Relaxed structures: CsIrTe2

In CsIrTe2, every Cs atom was replaced by Li, Na, K or Rb. Each began in the structure of CsIrTe2, and the atoms and the lattice relaxed within its symmetry.

CsIrTe2 (P63/mmc), relaxed in vdW-DF3-opt2 (Quantum ESPRESSO):
{"group": "P6_3/mmc", "cell": {"a": 4.186, "c": 16.161}, "sites": [["Cs", "2c", "1/3", "2/3", 0.25], ["Ir", "2a", 0, 0, 0], ["Te", "4f", "1/3", "2/3", 0.5778]]}

LiIrTe2 (P63/mmc), unstable to distortion according to a learned potential, relaxed in PBEsol (our DFT code):
{"group": "P6_3/mmc", "cell": {"a": 3.986, "c": 13.857}, "sites": [["Ir", "2a", 0, 0, 0], ["Li", "2c", "1/3", "2/3", 0.25], ["Te", "4f", "1/3", "2/3", 0.5965]]}

LiIrTe2 (P63/mmc), unstable to distortion according to a learned potential, relaxed in vdW-DF3-opt2 (Quantum ESPRESSO):
{"group": "P6_3/mmc", "cell": {"a": 4.023, "c": 13.945}, "sites": [["Ir", "2a", 0, 0, 0], ["Li", "2c", "1/3", "2/3", 0.25], ["Te", "4f", "1/3", "2/3", 0.5986]]}

NaIrTe2 (P63/mmc), relaxed in PBEsol (our DFT code):
{"group": "P6_3/mmc", "cell": {"a": 4.027, "c": 14.644}, "sites": [["Ir", "2a", 0, 0, 0], ["Na", "2c", "1/3", "2/3", 0.25], ["Te", "4f", "1/3", "2/3", 0.5891]]}

NaIrTe2 (P63/mmc), relaxed in vdW-DF3-opt2 (Quantum ESPRESSO):
{"group": "P6_3/mmc", "cell": {"a": 4.064, "c": 14.689}, "sites": [["Ir", "2a", 0, 0, 0], ["Na", "2c", "1/3", "2/3", 0.25], ["Te", "4f", "1/3", "2/3", 0.5913]]}

KIrTe2 (P63/mmc), relaxed in PBEsol (our DFT code):
{"group": "P6_3/mmc", "cell": {"a": 4.095, "c": 15.237}, "sites": [["Ir", "2a", 0, 0, 0], ["K", "2c", "1/3", "2/3", 0.25], ["Te", "4f", "1/3", "2/3", 0.5827]]}

KIrTe2 (P63/mmc), relaxed in vdW-DF3-opt2 (Quantum ESPRESSO):
{"group": "P6_3/mmc", "cell": {"a": 4.132, "c": 15.249}, "sites": [["Ir", "2a", 0, 0, 0], ["K", "2c", "1/3", "2/3", 0.25], ["Te", "4f", "1/3", "2/3", 0.5848]]}

RbIrTe2 (P63/mmc), relaxed in PBEsol (our DFT code):
{"group": "P6_3/mmc", "cell": {"a": 4.117, "c": 15.63}, "sites": [["Ir", "2a", 0, 0, 0], ["Rb", "2c", "1/3", "2/3", 0.25], ["Te", "4f", "1/3", "2/3", 0.5797]]}

RbIrTe2 (P63/mmc), relaxed in vdW-DF3-opt2 (Quantum ESPRESSO):
{"group": "P6_3/mmc", "cell": {"a": 4.157, "c": 15.717}, "sites": [["Ir", "2a", 0, 0, 0], ["Rb", "2c", "1/3", "2/3", 0.25], ["Te", "4f", "1/3", "2/3", 0.5813]]}

RbIrTe2 (P63/mmc), held on the lattice of CsIrTe2, relaxed in r2SCAN (our DFT code):
{"group": "P6_3/mmc", "cell": {"a": 4.157, "c": 16.538}, "sites": [["Ir", "2a", 0, 0, 0], ["Rb", "2c", "1/3", "2/3", 0.25], ["Te", "4f", "1/3", "2/3", 0.5776]]}

RbIrTe2 (P63/mmc), held on the lattice of CsIrTe2, relaxed in PBEsol (our DFT code):
{"group": "P6_3/mmc", "cell": {"a": 4.146, "c": 16.008}, "sites": [["Ir", "2a", 0, 0, 0], ["Rb", "2c", "1/3", "2/3", 0.25], ["Te", "4f", "1/3", "2/3", 0.5776]]}

RbIrTe2 (P63/mmc), held on the lattice of CsIrTe2, relaxed in vdW-DF3-opt2 (Quantum ESPRESSO):
{"group": "P6_3/mmc", "cell": {"a": 4.186, "c": 16.164}, "sites": [["Ir", "2a", 0, 0, 0], ["Rb", "2c", "1/3", "2/3", 0.25], ["Te", "4f", "1/3", "2/3", 0.5791]]}
